Relaxed surfaces of La8AuTa7O32 (P1)

Miller indices refer to the conventional cell with roughly a = 11.3 Å, b = 7.5 Å, c = 7.8 Å, alpha = 90.0°, beta = 90.0°, gamma = 90.0°. A slab's termination, or an adsorbate's site, needn't be the most stable one. Unless it was free, the lattice is the bulk crystal's, which may come from another functional.

A (001) slab (2 Au, 16 La, 64 O and 14 Ta atoms), relaxed in r2SCAN with the first 42 atoms held:
96
Lattice="7.4581 0 0 -0.0257 11.3042 0 0 0 29.8618" pbc="T T F"
La 5.579 6.098 12
O 4.137 8.304 11.984
O 7.079 8.336 11.982
La 1.84 11.23 12.002
Ta 3.758 2.904 12.072
Ta 7.424 2.907 12.07
O 0.472 4.812 12.124
O 3.257 4.81 12.128
O 1.862 2.351 12.356
O 1.851 7.972 13.588
O 0.433 10.454 13.844
O 3.261 10.514 13.822
Au 3.724 8.563 13.937
Ta 7.401 8.554 13.901
La 5.58 0.456 13.968
O 4.113 2.688 13.983
O 7.072 2.712 13.983
La 1.866 5.569 13.968
O 4.174 6.627 14.093
O 6.941 6.67 14.08
O 5.567 9.241 14.247
O 1.862 2.098 15.615
O 3.229 4.643 15.775
O 0.495 4.652 15.789
La 5.583 5.738 15.897
O 0.354 8.618 15.877
O 3.298 8.706 15.889
La 1.847 10.867 15.899
O 4.197 0.854 16.048
O 6.98 0.856 16.03
Ta 0.03 2.76 15.967
Ta 3.693 2.756 15.976
O 5.59 3.311 16.25
O 5.58 8.963 17.527
O 4.193 6.515 17.719
O 6.967 6.506 17.729
Ta 0.02 8.408 17.795
Ta 3.694 8.418 17.84
La 5.607 0.085 17.868
O 0.387 2.963 17.88
O 3.331 2.976 17.88
La 1.858 5.217 17.863
O 3.751 4.288 7.41
O 7.426 4.295 7.417
O 1.86 2.178 7.746
La 5.582 5.521 8.065
O 0.426 8.682 8.124
O 3.256 8.668 8.142
O 4.036 0.776 8.181
O 7.142 0.778 8.176
La 1.834 10.656 8.195
Ta 0.053 2.647 8.329
Ta 3.666 2.644 8.331
O 5.589 2.944 8.746
O 5.572 8.901 9.713
O 4.154 6.404 9.831
O 7.001 6.405 9.829
La 5.595 0.037 9.886
Ta 0.021 8.374 9.896
Ta 3.665 8.38 9.907
O 0.509 3.123 10.074
O 3.211 3.129 10.074
La 1.858 5.333 10.168
O 0.494 10.276 10.198
O 3.188 10.275 10.204
O 1.844 7.702 10.385
O 4.225 1.07 11.749
O 5.591 3.573 11.699
O 6.959 1.064 11.768
O 0.483 10.285 18.042
O 3.187 10.31 18.032
O 1.826 7.741 18.168
O 5.576 3.649 19.513
O 4.238 1.029 19.687
O 6.939 1.06 19.657
O 4.165 8.212 19.66
O 6.993 8.369 19.802
Ta 7.402 2.966 19.938
La 5.479 6.139 19.891
La 1.85 11.274 19.901
Ta 3.769 2.946 19.978
O 0.487 4.896 19.97
O 3.229 4.883 20.041
O 1.862 2.399 20.156
Ta 7.257 8.659 21.609
O 0.298 10.517 21.584
La 5.654 0.684 21.675
O 7.04 2.672 21.733
La 1.741 5.761 21.721
O 4.182 2.628 21.754
O 3.381 10.618 21.787
O 1.727 8.195 21.921
O 3.95 6.844 22.006
O 7.064 6.762 21.966
Au 3.648 8.745 22.106
O 5.573 9.267 22.343

A (001) slab (2 Au, 16 La, 64 O and 14 Ta atoms), relaxed in r2SCAN with the first 42 atoms held:
96
Lattice="7.4581 0 0 -0.0257 11.3042 0 0 0 29.8618" pbc="T T F"
La 5.579 6.098 12
O 4.137 8.304 11.984
O 7.079 8.336 11.982
La 1.84 11.23 12.002
Ta 3.758 2.904 12.072
Ta 7.424 2.907 12.07
O 0.472 4.812 12.124
O 3.257 4.81 12.128
O 1.862 2.351 12.356
O 1.851 7.972 13.588
O 0.433 10.454 13.844
O 3.261 10.514 13.822
Au 3.724 8.563 13.937
Ta 7.401 8.554 13.901
La 5.58 0.456 13.968
O 4.113 2.688 13.983
O 7.072 2.712 13.983
La 1.866 5.569 13.968
O 4.174 6.627 14.093
O 6.941 6.67 14.08
O 5.567 9.241 14.247
O 1.862 2.098 15.615
O 3.229 4.643 15.775
O 0.495 4.652 15.789
La 5.583 5.738 15.897
O 0.354 8.618 15.877
O 3.298 8.706 15.889
La 1.847 10.867 15.899
O 4.197 0.854 16.048
O 6.98 0.856 16.03
Ta 0.03 2.76 15.967
Ta 3.693 2.756 15.976
O 5.59 3.311 16.25
O 5.58 8.963 17.527
O 4.193 6.515 17.719
O 6.967 6.506 17.729
Ta 0.02 8.408 17.795
Ta 3.694 8.418 17.84
La 5.607 0.085 17.868
O 0.387 2.963 17.88
O 3.331 2.976 17.88
La 1.858 5.217 17.863
O 3.731 4.305 7.425
O 7.443 4.31 7.429
O 1.859 2.176 7.737
La 5.582 5.52 8.067
O 0.426 8.685 8.125
O 3.256 8.669 8.143
O 4.037 0.781 8.185
O 7.14 0.783 8.18
La 1.834 10.657 8.197
Ta 3.662 2.649 8.329
Ta 0.056 2.652 8.326
O 5.588 2.96 8.724
O 5.572 8.902 9.713
O 4.155 6.405 9.834
O 7 6.406 9.83
La 5.594 0.037 9.888
Ta 0.021 8.374 9.897
Ta 3.665 8.38 9.908
O 0.508 3.119 10.073
O 3.211 3.125 10.074
La 1.858 5.334 10.162
O 0.494 10.277 10.199
O 3.187 10.275 10.205
O 1.844 7.701 10.383
O 5.591 3.572 11.695
O 4.225 1.07 11.75
O 6.958 1.064 11.769
O 0.487 10.284 18.043
O 3.193 10.304 18.044
O 1.826 7.741 18.163
O 5.581 3.653 19.513
O 4.243 1.034 19.683
O 6.941 1.057 19.657
O 4.165 8.176 19.66
O 6.986 8.366 19.799
Ta 7.405 2.966 19.941
La 5.48 6.13 19.916
La 1.854 11.277 19.908
Ta 3.774 2.946 19.976
O 0.493 4.893 19.981
O 3.238 4.888 20.036
O 1.865 2.4 20.159
Ta 7.273 8.659 21.598
O 0.309 10.52 21.599
La 5.646 0.68 21.674
O 7.033 2.66 21.733
La 1.783 5.778 21.719
O 4.185 2.635 21.75
O 1.754 8.199 21.837
O 3.381 10.614 21.768
O 7.085 6.774 21.988
Au 3.673 8.731 22.05
O 3.975 6.812 22.065
O 5.583 9.265 22.323

A (001) slab (2 Au, 16 La, 64 O and 14 Ta atoms), relaxed in r2SCAN with the first 42 atoms held:
96
Lattice="7.4581 0 0 -0.0257 11.3042 0 0 0 29.8237" pbc="T T F"
La 5.58 5.733 11.996
O 0.351 8.614 11.976
O 3.296 8.701 11.987
La 1.844 10.863 11.998
O 4.194 0.849 12.147
O 6.977 0.852 12.129
Ta 0.028 2.756 12.065
Ta 3.691 2.752 12.075
O 5.587 3.307 12.348
O 5.577 8.958 13.625
O 4.19 6.511 13.817
O 6.964 6.501 13.827
Ta 0.017 8.403 13.893
Ta 3.691 8.414 13.938
La 5.604 0.081 13.967
O 0.385 2.959 13.978
O 3.328 2.971 13.979
La 1.855 5.212 13.962
O 0.484 10.295 14.081
O 3.203 10.292 14.103
O 1.852 7.748 14.209
O 5.591 3.564 15.615
O 4.229 1.023 15.759
O 6.958 1.014 15.78
La 5.579 6.098 15.893
O 4.137 8.304 15.877
O 7.079 8.336 15.875
La 1.84 11.23 15.895
Ta 3.758 2.904 15.965
Ta 7.424 2.907 15.963
O 0.472 4.812 16.017
O 3.257 4.81 16.021
O 1.862 2.351 16.249
O 1.851 7.972 17.481
O 0.433 10.454 17.737
O 3.261 10.514 17.715
Au 3.724 8.563 17.83
Ta 7.401 8.554 17.794
La 5.58 0.456 17.861
O 4.113 2.688 17.876
O 7.072 2.712 17.876
La 1.866 5.569 17.861
O 5.6 3.238 7.51
O 3.99 0.985 7.872
O 7.23 0.977 7.891
O 1.876 2.505 8.051
O 4.119 8.323 8.105
O 7.051 8.3 8.121
La 1.862 11.226 8.095
O 0.278 4.759 8.218
O 3.483 4.765 8.233
La 5.52 6.446 8.18
Ta 3.831 2.88 8.259
Ta 7.369 2.887 8.254
O 1.871 7.967 9.651
La 5.59 0.303 9.89
La 1.856 5.573 9.872
Ta 7.425 8.553 9.916
O 0.47 10.483 9.902
O 3.262 10.539 9.89
O 7.015 2.646 10.05
Au 3.731 8.572 10.016
O 4.173 2.619 10.052
O 4.17 6.64 10.179
O 6.908 6.67 10.181
O 5.577 9.244 10.37
O 1.859 2.112 11.642
O 0.496 4.62 11.811
O 3.228 4.611 11.79
O 4.178 6.634 18.077
O 6.952 6.711 18.12
O 5.571 9.259 18.111
O 1.862 2.066 19.453
O 0.503 4.635 19.73
O 3.225 4.631 19.722
O 3.214 8.84 19.735
La 1.832 10.97 19.672
O 0.46 8.832 19.755
Ta 0.037 2.737 19.931
Ta 3.688 2.734 19.942
O 4.173 0.762 20.025
O 7.005 0.761 20.003
La 5.592 5.763 20.052
O 5.591 3.243 20.175
O 5.587 8.085 20.83
Ta 3.742 8.343 21.498
Ta 0.005 8.357 21.514
O 0.391 2.904 21.747
La 1.855 4.88 21.747
O 3.324 2.915 21.752
O 3.776 6.467 21.848
O 7.407 6.469 21.836
La 5.606 0.354 21.875
O 1.869 8.456 22.007
O 4.181 9.917 22.402
O 7.012 9.948 22.39

A (100) slab (1 Au, 8 La, 32 O and 7 Ta atoms), relaxed in r2SCAN with the first 14 atoms held:
48
Lattice="7.4581 0 0 0.0026 7.7946 0 0 0 26.7881" pbc="T T F"
O 1.877 7.061 11.301
O 4.197 3.042 12.424
O 6.964 3.029 12.382
O 4.216 6.668 12.538
O 6.99 6.678 12.548
La 5.602 0.949 12.952
La 5.606 4.846 13.315
La 1.889 2.917 13.482
La 1.881 6.812 13.837
O 0.495 1.072 14.238
O 3.28 1.076 14.241
O 0.519 4.737 14.4
O 3.252 4.724 14.409
O 5.614 0.669 15.486
O 3.252 2.879 8.549
La 1.862 4.837 8.499
O 0.488 2.859 8.623
O 0.533 6.832 8.761
O 3.222 6.801 8.759
La 1.903 0.97 8.865
O 5.534 3.347 9.957
O 5.609 6.3 10.256
Au 3.725 2.907 10.507
Ta 7.266 2.941 10.45
O 0.45 4.807 10.487
O 3.211 4.814 10.524
O 4.097 0.916 10.594
O 7.154 0.934 10.595
Ta 3.804 6.734 10.622
Ta 7.437 6.738 10.63
O 1.861 2.402 11.019
O 5.614 5.276 15.805
Ta 0.059 1.034 16.158
Ta 3.709 1.036 16.164
O 0.335 6.838 16.218
O 3.437 6.838 16.22
O 4.227 2.944 16.293
O 7.002 2.944 16.284
Ta 0.109 4.849 16.303
Ta 3.658 4.85 16.312
O 1.885 1.461 16.514
O 1.884 4.425 16.8
O 4.263 0.948 18.044
O 6.967 0.95 18.04
La 5.618 6.816 17.991
O 4.249 4.899 18.182
O 6.982 4.898 18.176
La 5.617 2.922 18.291

A (1-10) slab (2 Au, 16 La, 64 O and 14 Ta atoms), relaxed in r2SCAN with the first 40 atoms held:
96
Lattice="7.7946 0 0 -0.004 13.557 0 0 0 27.9492" pbc="T T F"
O 6.672 10.443 11.731
O 3.046 10.339 11.78
O 2.939 1.646 12.035
La 4.854 5.519 12.178
O 4.843 8.122 12.196
Ta 1.026 1.677 12.437
Ta 4.923 1.836 12.407
La 0.957 5.211 12.375
Ta 6.794 8.581 12.365
Au 2.891 8.476 12.472
La 4.85 11.858 12.462
O 0.938 8.919 12.675
La 0.953 11.554 12.66
O 6.836 1.865 12.816
O 6.96 6.745 12.995
O 2.777 6.593 13.164
O 4.571 3.399 13.569
O 1.312 3.188 13.711
O 4.746 0.515 13.84
O 1.081 0.368 13.91
O 6.683 11.983 14.039
O 3.034 11.83 14.11
O 6.482 9.168 14.239
O 3.202 8.928 14.384
O 5.005 5.726 14.829
O 0.823 5.601 14.952
O 0.937 10.517 15.147
La 6.821 0.797 15.286
O 6.838 3.479 15.277
La 2.926 0.506 15.49
Ta 4.934 3.862 15.459
Ta 2.856 10.513 15.534
Ta 6.75 10.679 15.515
Ta 1.029 3.772 15.598
La 6.825 7.145 15.58
O 2.941 4.149 15.773
La 2.924 6.821 15.764
O 4.833 10.687 15.911
O 4.734 2.032 16.114
O 1.086 1.908 16.232
O 6.596 4.994 8.034
O 6.609 8.071 8.031
O 3.004 7.846 8.101
O 3.033 4.711 8.219
O 4.982 1.456 8.517
O 0.924 1.427 8.637
O 6.863 12.933 8.877
Ta 6.738 6.512 9.122
O 0.918 6.318 9.225
Ta 2.867 6.296 9.198
La 6.838 10.002 9.158
O 1.099 11.243 9.186
O 2.96 13.271 9.231
Ta 4.956 13.32 9.246
La 6.826 3.181 9.27
La 2.97 9.752 9.278
O 4.822 11.292 9.254
Ta 0.979 13.262 9.32
La 2.921 2.919 9.573
O 4.824 6.463 9.727
O 7.054 8.101 10.533
O 2.544 7.936 10.623
O 6.868 5.139 10.747
O 5.019 2.979 10.86
O 2.829 4.98 10.856
O 0.807 2.88 10.956
O 5.169 0.189 11.061
O 0.769 13.54 11.17
O 2.588 12.113 16.62
O 6.986 12.369 16.754
O 2.787 9.234 17.018
O 6.977 9.448 16.964
O 4.967 7.336 17.085
O 0.883 7.156 17.217
O 5.174 4.49 17.268
O 0.689 4.251 17.413
O 2.946 5.881 18.247
La 4.838 9.586 18.361
O 3.03 1.187 18.603
O 6.674 1.16 18.584
Ta 6.846 12.651 18.632
La 4.851 2.639 18.655
La 1.011 9.243 18.651
La 0.958 2.277 18.774
O 6.847 6.024 18.779
Ta 4.889 6.125 18.752
O 4.927 12.55 18.849
Ta 1.033 5.832 18.856
Au 2.91 12.757 19.017
O 0.898 13.137 19.122
O 7.002 10.895 19.233
O 2.808 10.824 19.323
O 4.724 7.717 19.702
O 1.164 4.279 19.929
O 4.763 4.578 19.872
O 1.173 7.36 19.917

A (01-1) slab (2 Au, 16 La, 64 O and 14 Ta atoms), relaxed in r2SCAN with the first 40 atoms held:
96
Lattice="10.7897 0 0 0.0131 11.3042 0 0 0 25.5967" pbc="T T F"
La 9.954 0.451 10.781
Ta 7.193 2.763 10.784
Ta 1.842 2.901 10.77
La 4.559 5.218 10.778
O 4.365 7.753 10.975
O 9.755 9.22 10.974
O 7.492 0.864 11.18
O 2.1 4.805 11.211
O 0.16 2.615 11.833
O 5.429 10.304 11.844
O 5.585 2.982 11.878
O 0.028 6.677 11.855
Ta 0.494 8.565 12.049
La 8.57 5.751 12.122
Ta 5.884 8.411 12.057
La 3.183 11.237 12.118
O 2.921 2.36 12.35
O 8.287 3.348 12.378
O 6.274 6.508 12.389
O 0.893 10.468 12.36
O 9.432 0.808 13.239
O 4.025 4.819 13.208
O 2.003 8.012 13.231
O 7.402 8.97 13.229
La 7.134 0.091 13.472
Au 9.834 2.76 13.49
Ta 4.427 2.917 13.534
La 1.745 5.586 13.473
O 4.886 1.026 13.745
O 10.257 4.696 13.705
O 4.74 8.362 13.732
O 10.134 8.635 13.73
O 8.203 6.514 14.398
O 2.804 10.47 14.382
O 0.543 2.085 14.609
O 5.923 3.575 14.64
La 5.746 6.111 14.81
Ta 8.508 8.42 14.795
Ta 3.111 8.566 14.797
La 0.347 10.87 14.797
O 9.231 4.231 7.309
O 0.159 1.461 7.64
O 7.677 7.835 7.893
O 2.333 9.24 7.879
La 2.293 0.157 8.198
La 7.508 5.62 8.202
O 4.536 0.85 8.323
Ta 10.1 2.946 8.305
O 10.446 8.18 8.404
O 5.044 8.855 8.448
O 5.291 4.654 8.569
Au 4.937 2.73 8.653
O 6.82 2.248 8.857
O 3.032 6.58 9.022
O 8.492 10.43 9.014
Ta 3.409 8.454 9.245
Ta 8.829 8.547 9.235
O 0.613 3.837 9.281
O 3.101 3.048 9.356
La 6.174 10.698 9.436
La 0.749 6.33 9.5
O 9.056 2.476 9.776
O 8.994 6.526 9.836
O 3.463 10.35 10.001
O 1.481 1.041 10.244
O 7.117 4.644 10.39
O 1.65 8.372 10.544
O 7.076 8.557 10.561
O 3.224 2.767 15.037
O 8.655 2.903 15.083
O 3.411 6.79 15.486
O 8.788 10.195 15.481
O 6.71 0.828 15.781
O 1.37 4.849 15.773
O 6.776 8.16 15.969
O 1.391 8.812 15.968
La 4.088 0.727 16.071
La 9.478 4.943 16.054
Ta 6.803 2.843 16.388
Ta 1.439 2.852 16.367
O 9.56 7.564 16.401
O 4.158 9.431 16.402
O 1.768 0.929 16.493
O 7.188 4.753 16.559
O 5.169 2.556 17.146
O 10.573 3.136 17.113
Ta 0.177 8.376 17.337
Ta 5.562 8.605 17.337
La 8.148 0.012 17.573
La 2.771 5.676 17.58
O 7.907 2.163 17.777
O 2.499 3.494 17.794
O 4.853 7.076 18.037
O 10.271 9.911 18.029
O 1.01 7.1 18.364
O 6.386 9.879 18.365
